Relaxed structures from a DFT study of SiHI adsorbed on Si-terminated MnP-type RhSi(011) (axes b < a < c)

They can include metastable forms and reference structures, such as a clean host or a free molecule. Learned potentials proposed many of the starting structures, and made any amorphous part.

A slab (HIRh48Si49), relaxed in rev-vdW-DF2 with the first 48 atoms held:
99
Lattice="13.2151 0 0 -5.5688 11.9845 0 0 0 22.5" pbc="T T F"
Si 12.645 1.027 6
Si 5.431 1.414 6
Si 7.949 4.023 6
Si 0.735 4.41 6
Si 3.253 7.019 6
Si 9.255 7.406 6
Si -1.443 10.016 6
Si 4.559 10.403 6
Rh 10.353 0.718 6.726
Rh 1.421 2.201 6.726
Rh 5.657 3.714 6.726
Rh 9.94 5.197 6.726
Rh 0.961 6.71 6.726
Rh 5.244 8.194 6.726
Rh -3.735 9.707 6.726
Rh 0.548 11.19 6.726
Rh 3.475 0.243 6.992
Rh 7.711 1.756 6.992
Rh -1.221 3.239 6.992
Rh 3.015 4.752 6.992
Rh 7.298 6.235 6.992
Rh -1.681 7.748 6.992
Rh 2.602 9.231 6.992
Rh 6.838 10.744 6.992
Si 3.701 2.543 7.718
Si 9.702 2.93 7.718
Si -0.995 5.539 7.718
Si 5.006 5.926 7.718
Si 7.524 8.535 7.718
Si 0.31 8.922 7.718
Si 2.828 11.531 7.718
Si -4.386 11.918 7.718
Si 0.161 2.173 8.795
Si 6.162 2.559 8.795
Si 8.68 5.169 8.795
Si 1.466 5.556 8.795
Si 3.984 8.165 8.795
Si -3.23 8.552 8.795
Si -0.712 11.161 8.795
Si 5.289 11.548 8.795
Rh 6.848 0.35 9.521
Rh 11.084 1.863 9.521
Rh 2.152 3.346 9.521
Rh 6.388 4.859 9.521
Rh -2.544 6.343 9.521
Rh 1.692 7.856 9.521
Rh 5.975 9.339 9.521
Rh -3.004 10.852 9.521
Rh 4.219 1.39 9.726
Rh 8.445 2.922 9.737
Rh 8.046 7.382 9.735
Rh -0.948 8.917 9.728
Rh 3.347 10.383 9.742
Rh 7.569 11.911 9.736
Rh -0.461 4.42 9.78
Rh 3.748 5.903 9.752
Si 9.121 0.711 10.482
Si 1.939 1.072 10.478
Si 4.45 3.686 10.464
Si 10.45 4.071 10.505
Si -0.265 6.723 10.459
Si 5.762 7.074 10.481
Si 8.253 9.695 10.481
Si 1.057 10.076 10.492
Si 0.908 3.407 11.627
Si 2.319 6.819 11.611
Si 5.604 0.472 11.666
Si 11.689 0.796 11.661
Si 7 3.794 11.665
Si 9.444 6.44 11.667
Si 4.742 9.457 11.667
Si -2.378 9.768 11.665
Rh -1.658 7.542 12.244
Rh 3.308 0.153 12.268
Rh 7.695 1.589 12.266
Rh -1.389 3.15 12.308
Rh 2.947 4.602 12.322
Rh 7.14 6.157 12.281
Rh 2.44 9.148 12.295
Rh 6.841 10.566 12.267
Rh 0.708 1.15 12.473
Rh 4.971 2.653 12.508
Rh 9.229 4.161 12.523
Rh 4.537 7.152 12.491
Rh 8.846 8.618 12.496
Rh -0.156 10.149 12.51
Rh 4.129 11.628 12.5
Rh 0.324 5.577 12.62
Si 0.539 7.942 13.049
Si 6.534 8.337 13.039
Si 1.831 11.338 13.044
Si 9.928 1.941 13.061
Si 5.252 4.941 13.051
Si -1.994 5.324 13.095
Si -4.143 10.922 13.052
Si 2.7 2.296 13.157
Si 1.866 5.128 14.312
H 2.385 6.048 15.379
I 1.819 2.923 15.76

A slab (HIRh48Si49), relaxed in rev-vdW-DF2 with the first 48 atoms held:
99
Lattice="13.2151 0 0 -5.5688 11.9845 0 0 0 22.5" pbc="T T F"
Si 12.645 1.027 6
Si 5.431 1.414 6
Si 7.949 4.023 6
Si 0.735 4.41 6
Si 3.253 7.019 6
Si 9.255 7.406 6
Si -1.443 10.016 6
Si 4.559 10.403 6
Rh 10.353 0.718 6.726
Rh 1.421 2.201 6.726
Rh 5.657 3.714 6.726
Rh 9.94 5.197 6.726
Rh 0.961 6.71 6.726
Rh 5.244 8.194 6.726
Rh -3.735 9.707 6.726
Rh 0.548 11.19 6.726
Rh 3.475 0.243 6.992
Rh 7.711 1.756 6.992
Rh -1.221 3.239 6.992
Rh 3.015 4.752 6.992
Rh 7.298 6.235 6.992
Rh -1.681 7.748 6.992
Rh 2.602 9.231 6.992
Rh 6.838 10.744 6.992
Si 3.701 2.543 7.718
Si 9.702 2.93 7.718
Si -0.995 5.539 7.718
Si 5.006 5.926 7.718
Si 7.524 8.535 7.718
Si 0.31 8.922 7.718
Si 2.828 11.531 7.718
Si -4.386 11.918 7.718
Si 0.161 2.173 8.795
Si 6.162 2.559 8.795
Si 8.68 5.169 8.795
Si 1.466 5.556 8.795
Si 3.984 8.165 8.795
Si -3.23 8.552 8.795
Si -0.712 11.161 8.795
Si 5.289 11.548 8.795
Rh 6.848 0.35 9.521
Rh 11.084 1.863 9.521
Rh 2.152 3.346 9.521
Rh 6.388 4.859 9.521
Rh -2.544 6.343 9.521
Rh 1.692 7.856 9.521
Rh 5.975 9.339 9.521
Rh -3.004 10.852 9.521
Rh 4.221 1.395 9.739
Rh 8.447 2.927 9.746
Rh -0.477 4.385 9.728
Rh 3.752 5.913 9.735
Rh 3.346 10.379 9.738
Rh 7.572 11.917 9.726
Rh 8.058 7.42 9.79
Rh -0.946 8.899 9.768
Si 8.246 9.728 10.443
Si 9.126 0.705 10.478
Si 1.93 1.093 10.492
Si 4.429 3.707 10.486
Si 10.457 4.067 10.48
Si -0.236 6.678 10.454
Si 5.754 7.064 10.513
Si 1.051 10.075 10.521
Si 9.41 6.405 11.623
Si 2.33 6.792 11.648
Si -2.369 9.819 11.593
Si 5.62 0.463 11.663
Si 11.715 0.779 11.662
Si 0.927 3.47 11.661
Si 7.002 3.8 11.669
Si 4.749 9.434 11.663
Rh 6.864 10.539 12.243
Rh 3.317 0.173 12.284
Rh 7.716 1.576 12.271
Rh -1.368 3.149 12.267
Rh 3.013 4.591 12.275
Rh 7.141 6.152 12.337
Rh -1.756 7.562 12.325
Rh 2.447 9.162 12.29
Rh 0.723 1.172 12.516
Rh 5.009 2.638 12.501
Rh 9.24 4.149 12.505
Rh 0.296 5.652 12.503
Rh 4.544 7.159 12.536
Rh 4.156 11.614 12.494
Rh 8.864 8.592 12.589
Rh -0.179 10.142 12.589
Si 9.949 1.929 13.039
Si 0.592 7.924 13.037
Si -4.162 10.951 13.018
Si 1.857 11.335 13.048
Si 2.711 2.358 13.056
Si 5.241 4.934 13.071
Si -1.974 5.284 13.065
Si 6.536 8.33 13.094
Si -2.837 8.124 14.317
I -1.435 9.976 15.4
H -3.123 7.248 15.505

A slab (HIRh48Si49), relaxed in rev-vdW-DF2 with the first 48 atoms held:
99
Lattice="13.2151 0 0 -5.5688 11.9845 0 0 0 22.5" pbc="T T F"
Si 12.645 1.027 6
Si 5.431 1.414 6
Si 7.949 4.023 6
Si 0.735 4.41 6
Si 3.253 7.019 6
Si 9.255 7.406 6
Si -1.443 10.016 6
Si 4.559 10.403 6
Rh 10.353 0.718 6.726
Rh 1.421 2.201 6.726
Rh 5.657 3.714 6.726
Rh 9.94 5.197 6.726
Rh 0.961 6.71 6.726
Rh 5.244 8.194 6.726
Rh -3.735 9.707 6.726
Rh 0.548 11.19 6.726
Rh 3.475 0.243 6.992
Rh 7.711 1.756 6.992
Rh -1.221 3.239 6.992
Rh 3.015 4.752 6.992
Rh 7.298 6.235 6.992
Rh -1.681 7.748 6.992
Rh 2.602 9.231 6.992
Rh 6.838 10.744 6.992
Si 3.701 2.543 7.718
Si 9.702 2.93 7.718
Si -0.995 5.539 7.718
Si 5.006 5.926 7.718
Si 7.524 8.535 7.718
Si 0.31 8.922 7.718
Si 2.828 11.531 7.718
Si -4.386 11.918 7.718
Si 0.161 2.173 8.795
Si 6.162 2.559 8.795
Si 8.68 5.169 8.795
Si 1.466 5.556 8.795
Si 3.984 8.165 8.795
Si -3.23 8.552 8.795
Si -0.712 11.161 8.795
Si 5.289 11.548 8.795
Rh 6.848 0.35 9.521
Rh 11.084 1.863 9.521
Rh 2.152 3.346 9.521
Rh 6.388 4.859 9.521
Rh -2.544 6.343 9.521
Rh 1.692 7.856 9.521
Rh 5.975 9.339 9.521
Rh -3.004 10.852 9.521
Rh 8.442 2.918 9.738
Rh -0.478 4.396 9.735
Rh 3.743 5.909 9.738
Rh 8.05 7.396 9.746
Rh 3.357 10.391 9.726
Rh 7.565 11.902 9.728
Rh 4.209 1.394 9.768
Rh -0.926 8.936 9.79
Si 1.088 10.079 10.442
Si 9.133 0.713 10.493
Si 1.896 1.103 10.454
Si 4.434 3.7 10.521
Si 10.451 4.08 10.487
Si -0.278 6.696 10.514
Si 5.749 7.075 10.478
Si 8.236 9.699 10.48
Si 5.644 0.492 11.592
Si 0.919 3.478 11.649
Si -2.416 9.735 11.624
Si 11.712 0.805 11.661
Si 7.008 3.795 11.663
Si 9.452 6.453 11.67
Si 2.295 6.784 11.664
Si 4.726 9.455 11.662
Rh 2.406 9.168 12.243
Rh 3.339 0.097 12.325
Rh 7.715 1.583 12.285
Rh -1.366 3.169 12.275
Rh 3.019 4.583 12.291
Rh 7.134 6.163 12.271
Rh -1.688 7.57 12.339
Rh 6.819 10.573 12.268
Rh 0.742 1.153 12.503
Rh 9.237 4.156 12.501
Rh 0.318 5.64 12.537
Rh 4.522 7.165 12.493
Rh 8.825 8.63 12.505
Rh 4.144 11.636 12.517
Rh 5.015 2.615 12.59
Rh -0.203 10.162 12.588
Si 2.677 2.379 13.037
Si 5.239 4.962 13.049
Si 6.513 8.337 13.039
Si 1.856 11.327 13.017
Si 9.952 1.954 13.057
Si -1.993 5.335 13.071
Si 0.541 7.941 13.094
Si -4.204 10.924 13.065
Si -1.263 11.336 14.317
I 5.39 1.407 15.403
H -1.938 10.708 15.505

A slab (HIRh48Si49), relaxed in rev-vdW-DF2 with the first 48 atoms held:
99
Lattice="13.2151 0 0 -5.5688 11.9845 0 0 0 22.5" pbc="T T F"
Si 12.645 1.027 6
Si 5.431 1.414 6
Si 7.949 4.023 6
Si 0.735 4.41 6
Si 3.253 7.019 6
Si 9.255 7.406 6
Si -1.443 10.016 6
Si 4.559 10.403 6
Rh 10.353 0.718 6.726
Rh 1.421 2.201 6.726
Rh 5.657 3.714 6.726
Rh 9.94 5.197 6.726
Rh 0.961 6.71 6.726
Rh 5.244 8.194 6.726
Rh -3.735 9.707 6.726
Rh 0.548 11.19 6.726
Rh 3.475 0.243 6.992
Rh 7.711 1.756 6.992
Rh -1.221 3.239 6.992
Rh 3.015 4.752 6.992
Rh 7.298 6.235 6.992
Rh -1.681 7.748 6.992
Rh 2.602 9.231 6.992
Rh 6.838 10.744 6.992
Si 3.701 2.543 7.718
Si 9.702 2.93 7.718
Si -0.995 5.539 7.718
Si 5.006 5.926 7.718
Si 7.524 8.535 7.718
Si 0.31 8.922 7.718
Si 2.828 11.531 7.718
Si -4.386 11.918 7.718
Si 0.161 2.173 8.795
Si 6.162 2.559 8.795
Si 8.68 5.169 8.795
Si 1.466 5.556 8.795
Si 3.984 8.165 8.795
Si -3.23 8.552 8.795
Si -0.712 11.161 8.795
Si 5.289 11.548 8.795
Rh 6.848 0.35 9.521
Rh 11.084 1.863 9.521
Rh 2.152 3.346 9.521
Rh 6.388 4.859 9.521
Rh -2.544 6.343 9.521
Rh 1.692 7.856 9.521
Rh 5.975 9.339 9.521
Rh -3.004 10.852 9.521
Rh 4.224 1.396 9.732
Rh -0.477 4.388 9.724
Rh 3.749 5.919 9.733
Rh 8.044 7.384 9.727
Rh -0.948 8.913 9.739
Rh 3.349 10.386 9.735
Rh 7.57 11.901 9.73
Rh 8.444 2.923 9.774
Si 9.131 0.701 10.483
Si 1.931 1.082 10.485
Si 4.424 3.706 10.477
Si 10.449 4.088 10.49
Si -0.269 6.695 10.481
Si 5.757 7.076 10.49
Si 8.252 9.693 10.482
Si 1.059 10.073 10.479
Si 11.729 0.778 11.625
Si 6.986 3.837 11.624
Si 5.617 0.46 11.65
Si 0.928 3.459 11.655
Si 9.433 6.429 11.668
Si 2.315 6.776 11.668
Si 4.746 9.459 11.664
Si -2.386 9.783 11.665
Rh -1.381 3.175 12.238
Rh 3.319 0.174 12.273
Rh 3.02 4.563 12.256
Rh 7.151 6.175 12.268
Rh -1.695 7.555 12.264
Rh 2.445 9.156 12.264
Rh 6.834 10.569 12.271
Rh 7.64 1.6 12.398
Rh 0.719 1.171 12.504
Rh 5.027 2.642 12.49
Rh 0.308 5.627 12.502
Rh 4.537 7.155 12.502
Rh 8.838 8.63 12.493
Rh -0.154 10.15 12.496
Rh 4.122 11.651 12.52
Rh 9.19 4.098 12.666
Si 0.538 7.934 13.032
Si -4.148 10.936 13.044
Si 10.072 1.905 13.083
Si 2.718 2.353 13.058
Si 5.229 4.962 13.138
Si -2.006 5.33 13.083
Si 6.531 8.332 13.058
Si 1.829 11.314 13.083
Si 7.839 2.967 14.307
H 8.343 2.333 15.581
I 5.941 4.257 15.684

A slab (HIRh48Si49), relaxed in rev-vdW-DF2 with the first 48 atoms held:
99
Lattice="13.2151 0 0 -5.5688 11.9845 0 0 0 22.5" pbc="T T F"
Si 12.645 1.027 6
Si 5.431 1.414 6
Si 7.949 4.023 6
Si 0.735 4.41 6
Si 3.253 7.019 6
Si 9.255 7.406 6
Si -1.443 10.016 6
Si 4.559 10.403 6
Rh 10.353 0.718 6.726
Rh 1.421 2.201 6.726
Rh 5.657 3.714 6.726
Rh 9.94 5.197 6.726
Rh 0.961 6.71 6.726
Rh 5.244 8.194 6.726
Rh -3.735 9.707 6.726
Rh 0.548 11.19 6.726
Rh 3.475 0.243 6.992
Rh 7.711 1.756 6.992
Rh -1.221 3.239 6.992
Rh 3.015 4.752 6.992
Rh 7.298 6.235 6.992
Rh -1.681 7.748 6.992
Rh 2.602 9.231 6.992
Rh 6.838 10.744 6.992
Si 3.701 2.543 7.718
Si 9.702 2.93 7.718
Si -0.995 5.539 7.718
Si 5.006 5.926 7.718
Si 7.524 8.535 7.718
Si 0.31 8.922 7.718
Si 2.828 11.531 7.718
Si -4.386 11.918 7.718
Si 0.161 2.173 8.795
Si 6.162 2.559 8.795
Si 8.68 5.169 8.795
Si 1.466 5.556 8.795
Si 3.984 8.165 8.795
Si -3.23 8.552 8.795
Si -0.712 11.161 8.795
Si 5.289 11.548 8.795
Rh 6.848 0.35 9.521
Rh 11.084 1.863 9.521
Rh 2.152 3.346 9.521
Rh 6.388 4.859 9.521
Rh -2.544 6.343 9.521
Rh 1.692 7.856 9.521
Rh 5.975 9.339 9.521
Rh -3.004 10.852 9.521
Rh 4.226 1.398 9.738
Rh 8.442 2.919 9.725
Rh -0.473 4.389 9.733
Rh 3.748 5.912 9.734
Rh 8.047 7.388 9.738
Rh -0.944 8.92 9.742
Rh 3.35 10.374 9.718
Rh 7.568 11.91 9.733
Si 9.138 0.697 10.45
Si 1.928 1.084 10.48
Si 4.436 3.695 10.49
Si 10.459 4.07 10.473
Si -0.264 6.699 10.486
Si 5.754 7.072 10.487
Si 8.247 9.7 10.481
Si 1.079 10.069 10.489
Si 5.625 0.405 11.643
Si 6.999 3.831 11.629
Si 11.673 0.794 11.683
Si 0.91 3.451 11.666
Si 9.444 6.463 11.671
Si 2.317 6.774 11.668
Si 4.728 9.445 11.661
Si -2.393 9.77 11.664
Rh 7.64 1.621 12.175
Rh 3.316 0.163 12.255
Rh -1.397 3.145 12.265
Rh 3.032 4.554 12.258
Rh 7.145 6.164 12.282
Rh -1.678 7.561 12.271
Rh 2.433 9.132 12.266
Rh 6.821 10.575 12.255
Rh 0.709 1.161 12.498
Rh 9.228 4.151 12.465
Rh 0.325 5.624 12.501
Rh 4.544 7.15 12.507
Rh 8.829 8.637 12.502
Rh -0.168 10.138 12.463
Rh 4.081 11.616 12.451
Rh 5.04 2.625 12.559
Si 2.717 2.332 13.038
Si -1.986 5.32 13.041
Si 6.527 8.344 13.044
Si -4.158 10.94 13.04
Si 9.899 1.925 13.119
Si 5.245 4.946 13.069
Si 0.55 7.929 13.064
Si 1.832 11.236 13.312
Si 6.951 1.242 14.402
H 5.787 1.601 15.279
I 8.96 2.01 15.868
